Relaxed crystal structures

CaPtSn2 (Immm), relaxed in r2SCAN:
{"group": "Immm", "cell": {"a": 4.676, "b": 9.551, "c": 17.327}, "sites": [["Ca", "4g", 0, 0.2361, 0], ["Ca", "4i", 0, 0, 0.2039], ["Pt", "8l", 0, 0.2533, 0.3514], ["Sn", "4i", 0, 0, 0.4172], ["Sn", "4j", 0.5, 0, 0.0793], ["Sn", "8l", 0, 0.3438, 0.1983]]}

Ca5Pt3 (I4/mcm), relaxed in r2SCAN:
{"group": "I4/mcm", "cell": {"a": 11.408, "c": 5.954}, "sites": [["Ca", "4b", 0, 0.5, 0.25], ["Ca", "16k", 0.0833, 0.2107, 0], ["Pt", "4a", 0, 0, 0.25], ["Pt", "8h", 0.1553, 0.6553, 0]]}

Ca4MgPt3 (I4/mcm), relaxed in r2SCAN:
{"group": "I4/mcm", "cell": {"a": 11.225, "c": 5.706}, "sites": [["Mg", "4b", 0, 0.5, 0.25], ["Ca", "16k", 0.084, 0.2177, 0], ["Pt", "4a", 0, 0, 0.25], ["Pt", "8h", 0.148, 0.648, 0]]}

Ca5Pt3 (I4/mcm), relaxed in r2SCAN:
{"group": "I4/mcm", "cell": {"a": 7.565, "c": 14.104}, "sites": [["Ca", "4c", 0, 0, 0], ["Ca", "16l", 0.1734, 0.6734, 0.1417], ["Pt", "4a", 0, 0, 0.25], ["Pt", "8h", 0.3738, 0.8738, 0]]}

Ca4Ir3 (I-43d), relaxed in r2SCAN:
{"group": "I-43d", "cell": {"a": 8.602}, "sites": [["Ca", "16c", 0.0717, 0.0717, 0.0717], ["Ir", "12a", 0.375, 0, 0.25]]}

Ca4Pt3 (I-43d), relaxed in r2SCAN:
{"group": "I-43d", "cell": {"a": 8.72}, "sites": [["Ca", "16c", 0.0697, 0.0697, 0.0697], ["Pt", "12a", 0.375, 0, 0.25]]}

Ca5Pt3 (P63/mcm), relaxed in r2SCAN:
{"group": "P6_3/mcm", "cell": {"a": 8.473, "c": 6.415}, "sites": [["Ca", "4d", "1/3", "2/3", 0], ["Ca", "6g", 0.263, 0, 0.25], ["Pt", "6g", 0.6101, 0, 0.25]]}

CaIrSi (Pnma), relaxed in PBEsol:
{"group": "Pnma", "cell": {"a": 7.124, "b": 4.238, "c": 6.944}, "sites": [["Ca", "4c", -0.0028, 0.25, 0.6728], ["Ir", "4c", 0.1485, 0.25, 0.0714], ["Si", "4c", 0.3104, 0.25, 0.3878]]}

CaIrSi (P4/nmm), relaxed in r2SCAN:
{"group": "P4/nmm", "origin": 2, "cell": {"a": 4.11, "c": 6.987}, "sites": [["Ca", "2c", 0.25, 0.25, 0.6695], ["Ir", "2a", 0.75, 0.25, 0], ["Si", "2c", 0.25, 0.25, 0.1839]]}

CaIrSi (P4/nmm), relaxed in PBEsol:
{"group": "P4/nmm", "origin": 2, "cell": {"a": 4.08, "c": 6.945}, "sites": [["Ca", "2c", 0.25, 0.25, 0.6673], ["Ir", "2a", 0.75, 0.25, 0], ["Si", "2c", 0.25, 0.25, 0.1865]]}

CaIrGe (P4/nmm), relaxed in r2SCAN:
{"group": "P4/nmm", "origin": 2, "cell": {"a": 4.188, "c": 6.926}, "sites": [["Ca", "2c", 0.25, 0.25, 0.6773], ["Ir", "2a", 0.75, 0.25, 0], ["Ge", "2c", 0.25, 0.25, 0.2009]]}

CaRuSb (P4/nmm), relaxed in r2SCAN:
{"group": "P4/nmm", "origin": 2, "cell": {"a": 4.461, "c": 6.915}, "sites": [["Ca", "2c", 0.25, 0.25, 0.6929], ["Ru", "2a", 0.75, 0.25, 0], ["Sb", "2c", 0.25, 0.25, 0.2071]]}

CaIrSi (P213), relaxed in r2SCAN:
{"group": "P2_13", "cell": {"a": 6.321}, "sites": [["Ca", "4a", 0.1412, 0.1412, 0.1412], ["Ir", "4a", 0.4203, 0.4203, 0.4203], ["Si", "4a", 0.8416, 0.8416, 0.8416]]}
